Relaxed crystal structures

NiPdAs (P4/nmm), relaxed in r2SCAN:
{"group": "P4/nmm", "origin": 2, "cell": {"a": 3.729, "c": 6.072}, "sites": [["Ni", "2a", 0.75, 0.25, 0], ["Pd", "2c", 0.25, 0.25, 0.3559], ["As", "2c", 0.25, 0.25, 0.7598]]}

NiPdB (Pmn21), relaxed in r2SCAN:
{"group": "Pmn2_1", "cell": {"a": 3.078, "b": 4.633, "c": 4.684}, "sites": [["Ni", "2a", 0, 0.1045, 0.25], ["Pd", "2a", 0, 0.3837, 0.7454], ["B", "2a", 0, 0.7782, -0.0202]]}
